Relaxed structures from a DFT study of an adlayer of EtCp on Al/Ni-terminated NiAl(110)

They can include metastable forms and reference structures, such as a clean host or a free molecule. Learned potentials proposed many of the starting structures, and made any amorphous part.

A slab (Al32C21H27Ni32), relaxed in rev-vdW-DF2 with the first 32 atoms held:
112
Lattice="9.9787 0 0 -3.3262 9.408 0 0 0 25" pbc="T T F"
Ni 0 0 6
Al 2.495 0 6
Ni 4.989 0 6
Al 7.484 0 6
Al -0.832 2.352 6
Ni 1.663 2.352 6
Al 4.158 2.352 6
Ni 6.652 2.352 6
Ni -1.663 4.704 6
Al 0.832 4.704 6
Ni 3.326 4.704 6
Al 5.821 4.704 6
Al -2.495 7.056 6
Ni 0 7.056 6
Al 2.495 7.056 6
Ni 4.989 7.056 6
Al 0.832 1.176 8.037
Ni 3.326 1.176 8.037
Al 5.821 1.176 8.037
Ni 8.316 1.176 8.037
Ni 0 3.528 8.037
Al 2.495 3.528 8.037
Ni 4.989 3.528 8.037
Al 7.484 3.528 8.037
Al -0.832 5.88 8.037
Ni 1.663 5.88 8.037
Al 4.158 5.88 8.037
Ni 6.653 5.88 8.037
Ni -1.663 8.232 8.037
Al 0.832 8.232 8.037
Ni 3.326 8.232 8.037
Al 5.821 8.232 8.037
Al 7.503 0.037 10.039
Al 5.793 4.716 10.009
Ni 8.284 4.66 10.027
Al -2.49 7.078 10.037
Ni 4.959 7.058 10.016
Al 2.499 0.002 10.125
Ni 4.976 0.009 10.051
Al 4.136 2.34 10.052
Al 9.132 2.335 10.052
Ni 1.669 2.372 10.087
Ni 6.66 2.37 10.06
Al 0.819 4.708 10.062
Ni 3.311 4.721 10.075
Al 2.487 7.043 10.058
Ni 0.016 7.099 10.099
Ni -3.323 9.406 10.079
Ni 4.975 3.56 11.918
Ni 6.605 5.875 11.905
Ni 3.347 8.283 11.892
Al 0.866 1.167 12.029
Ni -0.087 3.511 12
Al -0.883 5.871 11.978
Ni 1.646 5.872 12.032
Al 5.833 1.204 12.06
Ni 8.368 1.16 12.13
Ni 3.302 1.317 12.148
Ni -1.756 8.145 12.148
Al 0.894 8.25 12.132
Al 5.771 8.194 12.078
Al 2.492 3.601 12.164
Al 7.382 3.575 12.151
Al 4.182 5.891 12.246
H -0.31 3.57 13.93
H 1.395 6.132 13.86
C 2.218 0.925 14.019
C 8.696 3.031 13.993
C 3.635 0.648 14.104
C 2.308 5.535 14.109
C -1.815 9.031 14.082
C -0.843 8 14.229
C 0.487 8.603 14.201
C 8.61 1.61 14.301
H 3.777 7.202 14.415
H 9.498 1.015 14.497
H 4.342 1.361 14.529
H 1.801 1.812 14.494
C 7.499 3.635 14.508
H 7.274 4.695 14.52
H -2.802 8.916 14.532
H -0.587 5.865 14.56
C 3.534 6.152 14.556
H 1.362 3.626 14.792
C 2.241 4.264 14.769
H -2.214 6.504 14.809
H 1.297 8.168 14.792
H 3.143 8.947 14.819
C -1.149 6.727 14.966
C 7.412 1.407 15.055
C 6.733 2.624 15.136
C 4.157 5.298 15.496
C 6.985 0.097 15.624
H 5.762 2.79 15.597
C 3.366 4.136 15.605
H 5.898 6.477 15.818
H 4.557 8.905 15.859
H 3.565 3.288 16.263
C 5.335 5.683 16.337
H 6.026 4.835 16.468
C -0.844 6.836 16.466
H 5.151 0.727 16.637
H 0.231 6.983 16.646
C 6.084 0.186 16.855
H -1.386 7.683 16.916
H -1.152 5.914 16.983
H 2.477 8.59 17.207
H 4.25 7.061 17.644
H 6.591 0.709 17.68
C 4.915 6.19 17.727
H 4.374 5.408 18.279
H 5.795 6.483 18.32

A slab (Al32C21H27Ni32), relaxed in rev-vdW-DF2 with the first 32 atoms held:
112
Lattice="9.9787 0 0 -3.3262 9.408 0 0 0 25" pbc="T T F"
Ni 0 0 6
Al 2.495 0 6
Ni 4.989 0 6
Al 7.484 0 6
Al -0.832 2.352 6
Ni 1.663 2.352 6
Al 4.158 2.352 6
Ni 6.652 2.352 6
Ni -1.663 4.704 6
Al 0.832 4.704 6
Ni 3.326 4.704 6
Al 5.821 4.704 6
Al -2.495 7.056 6
Ni 0 7.056 6
Al 2.495 7.056 6
Ni 4.989 7.056 6
Al 0.832 1.176 8.037
Ni 3.326 1.176 8.037
Al 5.821 1.176 8.037
Ni 8.316 1.176 8.037
Ni 0 3.528 8.037
Al 2.495 3.528 8.037
Ni 4.989 3.528 8.037
Al 7.484 3.528 8.037
Al -0.832 5.88 8.037
Ni 1.663 5.88 8.037
Al 4.158 5.88 8.037
Ni 6.653 5.88 8.037
Ni -1.663 8.232 8.037
Al 0.832 8.232 8.037
Ni 3.326 8.232 8.037
Al 5.821 8.232 8.037
Ni 5.008 0.024 9.997
Al 4.137 2.347 10.009
Al 9.11 2.319 10.035
Ni 1.658 2.373 10.007
Ni -1.666 4.736 10.043
Al 0.841 4.725 10.03
Al 5.814 4.727 10.044
Al 2.488 7.049 10.039
Al 7.502 0.041 10.081
Ni 6.602 2.319 10.066
Ni 3.297 4.698 10.068
Al -2.493 7.068 10.138
Ni -0.021 7.059 10.125
Ni 4.997 7.053 10.08
Ni -3.316 9.399 10.085
Al -0.838 9.4 10.056
Ni 3.365 1.224 11.943
Ni -0.003 3.507 11.851
Ni 4.938 3.494 11.893
Ni 3.331 8.253 11.915
Al 7.452 3.523 11.976
Ni 1.653 5.878 12.002
Al 0.885 8.305 12.039
Al 0.884 1.22 12.06
Al -0.824 5.82 12.131
Ni 6.517 5.851 12.131
Al 5.784 8.256 12.103
Ni 8.351 1.223 12.171
Al 4.095 5.847 12.163
Ni -1.583 8.322 12.156
Al 5.802 1.157 12.313
Al 2.491 3.489 12.255
H 1.251 6.075 13.864
C 6.525 6.979 13.994
C 7.699 2.166 14.112
H 8.012 3.22 14.143
C 2.125 5.431 14.093
C 7.232 5.723 14.09
C -2.445 8.059 14.083
C -1.311 6.008 14.213
C -1.16 7.466 14.255
C 6.335 1.793 14.508
H 5.501 2.495 14.495
H 1.087 3.494 14.521
H 6.767 4.843 14.534
H 5.546 7.099 14.452
H -2.68 9.028 14.52
C 2.009 4.076 14.56
C 3.36 5.948 14.599
H 3.608 7.011 14.571
H 0.946 7.95 14.597
C 8.572 1.219 14.754
H -0.325 1.335 14.795
H -0.659 5.361 14.806
H -0.199 9.249 14.895
C -0.058 8.163 15.011
H 3.587 1.714 15.342
C 6.449 0.682 15.373
C 3.141 3.791 15.371
C 3.963 4.932 15.379
C 7.803 0.334 15.542
H 5.612 0.163 15.841
H 4.907 5.015 15.919
C 3.378 2.501 16.091
H 5.973 8.36 16.248
H 1.29 1.897 16.347
C -0.065 7.764 16.494
H 0.186 6.701 16.623
H 4.31 7.896 16.631
C 4.993 8.759 16.554
H 4.286 2.587 16.71
H -1.056 7.94 16.943
C 2.192 2.059 16.957
H 0.675 8.353 17.058
H 2.414 1.118 17.482
H 1.948 2.824 17.71
H 9.168 0.845 17.904
C 5.14 9.405 17.942
H 7.5 0.381 18.299
H 5.517 8.679 18.678

A slab (Al32C28H36Ni32), relaxed in rev-vdW-DF2 with the first 32 atoms held:
128
Lattice="9.9787 0 0 -3.3262 9.408 0 0 0 25" pbc="T T F"
Ni 0 0 6
Al 2.495 0 6
Ni 4.989 0 6
Al 7.484 0 6
Al -0.832 2.352 6
Ni 1.663 2.352 6
Al 4.158 2.352 6
Ni 6.652 2.352 6
Ni -1.663 4.704 6
Al 0.832 4.704 6
Ni 3.326 4.704 6
Al 5.821 4.704 6
Al -2.495 7.056 6
Ni 0 7.056 6
Al 2.495 7.056 6
Ni 4.989 7.056 6
Al 0.832 1.176 8.037
Ni 3.326 1.176 8.037
Al 5.821 1.176 8.037
Ni 8.316 1.176 8.037
Ni 0 3.528 8.037
Al 2.495 3.528 8.037
Ni 4.989 3.528 8.037
Al 7.484 3.528 8.037
Al -0.832 5.88 8.037
Ni 1.663 5.88 8.037
Al 4.158 5.88 8.037
Ni 6.653 5.88 8.037
Ni -1.663 8.232 8.037
Al 0.832 8.232 8.037
Ni 3.326 8.232 8.037
Al 5.821 8.232 8.037
Al 2.55 0.003 10.044
Al 7.532 0 10.029
Al -0.812 2.313 10.036
Al 4.181 2.31 10.022
Ni -1.645 4.674 10.048
Al 0.864 4.69 10.017
Ni 3.354 4.681 10.05
Al 5.863 4.704 10.046
Al -2.475 7.026 10.021
Ni 1.69 9.372 10.049
Ni 1.696 2.325 10.085
Ni 6.688 2.337 10.104
Ni 0.033 7.039 10.089
Al 2.51 7 10.053
Ni 5.018 7.041 10.111
Ni -3.284 9.403 10.057
Ni 0.044 3.494 11.883
Ni 5.02 3.48 11.875
Ni -1.61 8.206 11.865
Ni 3.377 8.211 11.862
Ni 3.381 1.203 12.044
Ni 8.348 1.166 12.031
Ni 1.634 5.771 12.031
Ni 6.719 5.893 12.017
Al 5.847 1.098 12.135
Al 2.559 3.521 12.143
Al -0.819 5.815 12.123
Al 0.875 1.15 12.193
Al 7.533 3.505 12.189
Al 4.201 5.836 12.164
Al 0.889 8.183 12.179
Al 5.912 8.235 12.154
H 8.077 1.189 13.828
H 6.584 6.164 13.84
H 3.297 1.444 13.869
H 1.319 5.677 13.906
C 9.06 0.648 13.973
C 4.098 0.658 13.993
C 2.362 5.292 14.038
C 7.374 5.385 14.018
H 3.298 7.284 14.193
H 5.962 3.701 14.262
C 3.449 6.212 14.332
H -0.64 8.389 14.29
C 6.992 4.037 14.393
H 4.884 8.04 14.405
C 0.396 8.719 14.389
C 5.752 8.689 14.443
C 0.183 1.308 14.624
H 0.291 2.392 14.61
C 5.314 0.954 14.703
H 5.8 1.924 14.736
C 2.625 4.111 14.815
C -1.418 5.686 14.768
H -0.928 6.655 14.812
H 1.964 3.251 14.9
C 4.276 5.606 15.305
C 7.904 3.588 15.375
C 1.324 8.283 15.362
C 6.783 8.575 15.405
C 0.776 0.405 15.547
C 3.776 4.327 15.605
C -1.117 4.593 15.61
C 2.299 9.278 15.556
H 5.16 6.05 15.766
H 7.869 2.628 15.891
H 1.297 7.328 15.889
H 7.005 7.677 15.981
H 2.788 0.915 16.092
H 7.546 0.468 16.312
H 4.113 2.406 16.507
H 0.733 5.258 16.474
C 1.811 0.754 16.577
C 3.373 9.236 16.605
C 4.301 3.468 16.717
C -0.09 4.563 16.702
H 3.776 8.211 16.679
H 0.364 3.559 16.758
H 5.396 3.587 16.781
H 1.542 1.725 17.03
H -0.987 8.163 17.266
C -1.346 9.118 17.678
C 6.182 0.26 17.985
H 5.811 1.296 17.961
H 2.584 3.717 18.05
C 3.678 3.841 18.072
C -0.697 4.906 18.071
H -1.147 5.91 18.06
H -2.296 8.927 18.201
H 8.49 4.189 18.338
H 3.889 4.891 18.325
H 2.026 9.023 18.313
H 2.719 0.047 18.42
H 6.981 0.2 18.739
H 4.077 3.206 18.879
H 0.069 4.882 18.861

A slab (Al32C28H36Ni32), relaxed in rev-vdW-DF2 with the first 32 atoms held:
128
Lattice="9.9787 0 0 -3.3262 9.408 0 0 0 25" pbc="T T F"
Ni 0 0 6
Al 2.495 0 6
Ni 4.989 0 6
Al 7.484 0 6
Al -0.832 2.352 6
Ni 1.663 2.352 6
Al 4.158 2.352 6
Ni 6.652 2.352 6
Ni -1.663 4.704 6
Al 0.832 4.704 6
Ni 3.326 4.704 6
Al 5.821 4.704 6
Al -2.495 7.056 6
Ni 0 7.056 6
Al 2.495 7.056 6
Ni 4.989 7.056 6
Al 0.832 1.176 8.037
Ni 3.326 1.176 8.037
Al 5.821 1.176 8.037
Ni 8.316 1.176 8.037
Ni 0 3.528 8.037
Al 2.495 3.528 8.037
Ni 4.989 3.528 8.037
Al 7.484 3.528 8.037
Al -0.832 5.88 8.037
Ni 1.663 5.88 8.037
Al 4.158 5.88 8.037
Ni 6.653 5.88 8.037
Ni -1.663 8.232 8.037
Al 0.832 8.232 8.037
Ni 3.326 8.232 8.037
Al 5.821 8.232 8.037
Al 2.548 0.002 10.041
Al 7.529 0.002 10.028
Al -0.814 2.314 10.037
Al 4.181 2.312 10.021
Ni -1.644 4.675 10.049
Al 0.864 4.691 10.017
Ni 3.355 4.685 10.05
Al 5.864 4.707 10.046
Al -2.476 7.027 10.018
Ni 1.696 2.323 10.087
Ni 6.685 2.338 10.106
Ni 0.032 7.04 10.091
Al 2.509 7.002 10.055
Ni 5.017 7.043 10.11
Ni -3.288 9.402 10.054
Ni 1.688 9.373 10.052
Ni 0.044 3.495 11.882
Ni 5.019 3.487 11.872
Ni -1.615 8.207 11.862
Ni 3.38 8.215 11.862
Ni 3.367 1.204 12.034
Ni 8.341 1.164 12.033
Ni 1.637 5.768 12.031
Ni 6.723 5.902 12.016
Al 5.84 1.101 12.142
Al 2.558 3.524 12.142
Al -0.817 5.817 12.125
Al 0.867 1.148 12.19
Al 7.533 3.506 12.189
Al 4.203 5.841 12.168
Al 0.894 8.18 12.183
Al 5.908 8.238 12.154
H 8.074 1.19 13.833
H 3.242 1.405 13.816
H 6.61 6.187 13.843
C 4.088 0.656 13.947
H 1.315 5.668 13.922
C 9.056 0.646 13.976
C 7.399 5.407 14.018
C 2.359 5.289 14.056
H 3.292 7.284 14.205
H 5.984 3.733 14.256
C 3.448 6.211 14.333
H -0.587 8.354 14.285
C 7.018 4.056 14.382
H 4.88 8.039 14.423
C 0.443 8.709 14.367
C 5.745 8.692 14.46
C 0.187 1.307 14.613
H 0.296 2.391 14.592
C 5.266 1.029 14.677
H 5.686 2.028 14.703
C 2.632 4.109 14.828
C -1.395 5.702 14.772
H -0.904 6.669 14.827
H 1.974 3.249 14.921
C 4.291 5.603 15.293
C 7.928 3.599 15.364
C 1.356 8.355 15.395
C 6.785 8.581 15.413
C 0.787 0.409 15.537
C 3.794 4.325 15.604
C -1.096 4.603 15.607
C 2.265 9.405 15.594
H 5.181 6.046 15.74
H 7.895 2.633 15.868
H 2.802 0.936 16.045
H 1.337 7.423 15.96
H 7.009 7.687 15.994
H 7.633 0.198 16.244
C 1.837 0.764 16.548
H 4.128 2.413 16.534
H 0.75 5.27 16.478
C 6.624 0.101 16.682
C 4.324 3.477 16.724
C -0.073 4.574 16.704
H 0.382 3.571 16.765
H 5.421 3.591 16.779
H 1.568 1.732 17.009
H 6.448 1.047 17.229
H 3.494 7.389 17.163
H -0.948 8.171 17.222
C -1.289 9.128 17.645
C 3.29 8.344 17.671
H 2.619 3.758 18.066
C 3.714 3.874 18.078
C -0.686 4.923 18.069
H -1.137 5.926 18.052
H 2.316 8.254 18.177
H -2.222 8.942 18.199
H -1.478 4.206 18.336
H 3.934 4.926 18.316
H 2.802 0.054 18.361
H 4.061 8.486 18.443
H 4.115 3.247 18.89
H 0.077 4.903 18.862

A slab (Al32C28H36Ni32), relaxed in rev-vdW-DF2 with the first 32 atoms held:
128
Lattice="9.9787 0 0 -3.3262 9.408 0 0 0 25" pbc="T T F"
Ni 0 0 6
Al 2.495 0 6
Ni 4.989 0 6
Al 7.484 0 6
Al -0.832 2.352 6
Ni 1.663 2.352 6
Al 4.158 2.352 6
Ni 6.652 2.352 6
Ni -1.663 4.704 6
Al 0.832 4.704 6
Ni 3.326 4.704 6
Al 5.821 4.704 6
Al -2.495 7.056 6
Ni 0 7.056 6
Al 2.495 7.056 6
Ni 4.989 7.056 6
Al 0.832 1.176 8.037
Ni 3.326 1.176 8.037
Al 5.821 1.176 8.037
Ni 8.316 1.176 8.037
Ni 0 3.528 8.037
Al 2.495 3.528 8.037
Ni 4.989 3.528 8.037
Al 7.484 3.528 8.037
Al -0.832 5.88 8.037
Ni 1.663 5.88 8.037
Al 4.158 5.88 8.037
Ni 6.653 5.88 8.037
Ni -1.663 8.232 8.037
Al 0.832 8.232 8.037
Ni 3.326 8.232 8.037
Al 5.821 8.232 8.037
Al 2.55 0.002 10.042
Al 7.531 0.001 10.028
Al -0.814 2.311 10.04
Al 4.181 2.311 10.023
Al 0.864 4.691 10.018
Ni 3.356 4.683 10.048
Al 5.865 4.704 10.044
Al -2.473 7.024 10.019
Ni -3.285 9.401 10.049
Ni 1.696 2.323 10.084
Ni 6.688 2.336 10.107
Ni -1.643 4.671 10.052
Ni 0.035 7.039 10.096
Al 2.51 7.002 10.054
Ni 5.019 7.04 10.108
Ni 1.689 9.373 10.053
Ni 0.047 3.492 11.883
Ni 5.022 3.485 11.872
Ni -1.612 8.207 11.863
Ni 3.382 8.216 11.865
Ni 3.371 1.203 12.04
Ni 8.344 1.154 12.039
Ni 1.64 5.774 12.031
Ni 6.719 5.895 12.015
Al 5.842 1.102 12.143
Al 2.561 3.523 12.139
Al -0.816 5.813 12.131
Al 5.913 8.237 12.142
Al 0.867 1.149 12.184
Al 7.537 3.498 12.198
Al 4.202 5.84 12.162
Al 0.893 8.183 12.19
H 3.242 1.414 13.846
H 6.589 6.158 13.821
H 8.061 1.146 13.853
H 1.336 5.696 13.902
C 9.058 0.63 13.984
C 4.077 0.659 13.975
C 2.379 5.304 14.029
C 7.396 5.392 14.002
H 3.324 7.291 14.219
H 6.006 3.703 14.273
C 3.467 6.215 14.34
H -0.612 8.369 14.29
C 7.037 4.041 14.39
H 4.954 7.981 14.408
C 0.422 8.71 14.374
C 5.784 8.676 14.475
C 0.16 1.323 14.644
H 0.253 2.408 14.619
C 5.262 1.008 14.702
H 5.704 1.999 14.733
C 2.638 4.107 14.783
C -1.405 5.722 14.75
H -0.94 6.701 14.79
H 1.968 3.253 14.851
C 4.294 5.587 15.299
C 7.947 3.626 15.393
C 1.335 8.33 15.394
C 6.816 8.592 15.43
C 0.776 0.447 15.566
C 3.789 4.305 15.581
C -1.095 4.648 15.618
C 2.258 9.369 15.601
H 5.179 6.02 15.769
H 7.926 2.672 15.923
H 1.311 7.389 15.944
H 7.063 7.703 16.011
H 7.634 0.106 16.237
H 0.902 5.015 16.331
H 2.75 0.355 16.432
H 4.095 2.378 16.491
C 1.771 0.832 16.619
H 1.938 1.918 16.568
C 6.626 0.042 16.682
C 4.302 3.437 16.694
C -0.073 4.676 16.716
H 5.4 3.538 16.756
H 0.083 3.651 17.095
H 6.481 0.997 17.221
H 3.437 7.329 17.18
H -0.628 6.629 17.525
C 3.264 8.294 17.68
C -0.498 5.593 17.875
C 1.305 0.465 18.034
H 2.595 3.726 18.034
C 3.691 3.83 18.049
H -2.158 8.787 18.141
H 2.29 8.237 18.192
H 0.342 0.946 18.27
H 3.921 4.877 18.298
H -1.454 5.262 18.308
H 4.043 8.42 18.447
H 0.261 5.599 18.672
H 2.044 0.787 18.784
H 4.082 3.191 18.856

A slab (Al32C28H36Ni32), relaxed in rev-vdW-DF2 with the first 32 atoms held:
128
Lattice="9.9787 0 0 -3.3262 9.408 0 0 0 25" pbc="T T F"
Ni 0 0 6
Al 2.495 0 6
Ni 4.989 0 6
Al 7.484 0 6
Al -0.832 2.352 6
Ni 1.663 2.352 6
Al 4.158 2.352 6
Ni 6.652 2.352 6
Ni -1.663 4.704 6
Al 0.832 4.704 6
Ni 3.326 4.704 6
Al 5.821 4.704 6
Al -2.495 7.056 6
Ni 0 7.056 6
Al 2.495 7.056 6
Ni 4.989 7.056 6
Al 0.832 1.176 8.037
Ni 3.326 1.176 8.037
Al 5.821 1.176 8.037
Ni 8.316 1.176 8.037
Ni 0 3.528 8.037
Al 2.495 3.528 8.037
Ni 4.989 3.528 8.037
Al 7.484 3.528 8.037
Al -0.832 5.88 8.037
Ni 1.663 5.88 8.037
Al 4.158 5.88 8.037
Ni 6.653 5.88 8.037
Ni -1.663 8.232 8.037
Al 0.832 8.232 8.037
Ni 3.326 8.232 8.037
Al 5.821 8.232 8.037
Al 2.55 0.001 10.042
Al 7.531 0 10.028
Al -0.813 2.311 10.039
Al 4.182 2.31 10.022
Al 0.865 4.69 10.018
Ni 3.356 4.683 10.048
Al 5.865 4.703 10.044
Al -2.473 7.024 10.02
Ni -3.285 9.401 10.049
Ni 1.697 2.323 10.084
Ni 6.688 2.336 10.106
Ni -1.643 4.671 10.052
Ni 0.035 7.038 10.096
Al 2.511 7.002 10.054
Ni 5.02 7.04 10.107
Ni 1.69 9.372 10.053
Ni 0.048 3.491 11.883
Ni 5.022 3.484 11.873
Ni -1.612 8.206 11.863
Ni 3.383 8.215 11.865
Ni 3.371 1.202 12.04
Ni 8.345 1.153 12.039
Ni 1.64 5.773 12.03
Ni 6.719 5.894 12.015
Al 5.842 1.101 12.141
Al 2.562 3.522 12.139
Al -0.816 5.812 12.13
Al 5.914 8.236 12.142
Al 0.868 1.148 12.183
Al 7.537 3.497 12.197
Al 4.203 5.839 12.162
Al 0.894 8.182 12.189
H 3.243 1.412 13.844
H 6.587 6.154 13.823
H 8.062 1.145 13.854
H 1.336 5.693 13.901
C 9.059 0.628 13.985
C 4.076 0.656 13.973
C 2.38 5.302 14.029
C 7.394 5.389 14.002
H 3.322 7.288 14.22
H 6.005 3.698 14.273
C 3.467 6.213 14.34
H -0.617 8.368 14.284
C 7.036 4.037 14.389
H 4.953 7.981 14.409
C 0.417 8.707 14.37
C 5.783 8.675 14.475
C 0.161 1.32 14.644
H 0.255 2.405 14.62
C 5.261 1.001 14.703
H 5.706 1.99 14.736
H 1.97 3.25 14.848
C 2.639 4.104 14.781
C -1.406 5.718 14.75
H -0.942 6.697 14.791
C 4.294 5.584 15.299
C 7.947 3.62 15.391
C 1.328 8.323 15.391
C 6.816 8.589 15.43
C 0.777 0.443 15.566
C 3.79 4.302 15.579
C -1.095 4.643 15.617
C 2.253 9.36 15.601
H 5.178 6.018 15.769
H 7.927 2.666 15.919
H 1.301 7.382 15.94
H 7.061 7.7 16.012
H 7.629 0.085 16.241
H 0.904 5.003 16.327
H 2.753 0.352 16.427
H 4.098 2.374 16.485
C 1.775 0.827 16.617
H 1.941 1.913 16.568
C 6.62 0.029 16.683
C 4.305 3.433 16.691
C -0.072 4.67 16.714
H 5.402 3.535 16.753
H 0.079 3.645 17.096
H 6.481 0.986 17.22
H 3.414 7.316 17.187
H -0.618 6.628 17.518
C 3.247 8.283 17.685
C -0.491 5.591 17.87
C 1.314 0.456 18.034
H 2.596 3.718 18.031
C 3.692 3.821 18.047
H -2.145 8.777 18.14
H 2.271 8.234 18.194
H 0.351 0.935 18.275
H 3.923 4.868 18.299
H -1.448 5.266 18.307
H 4.025 8.405 18.453
H 0.269 5.596 18.667
H 2.056 0.778 18.78
H 4.084 3.18 18.852
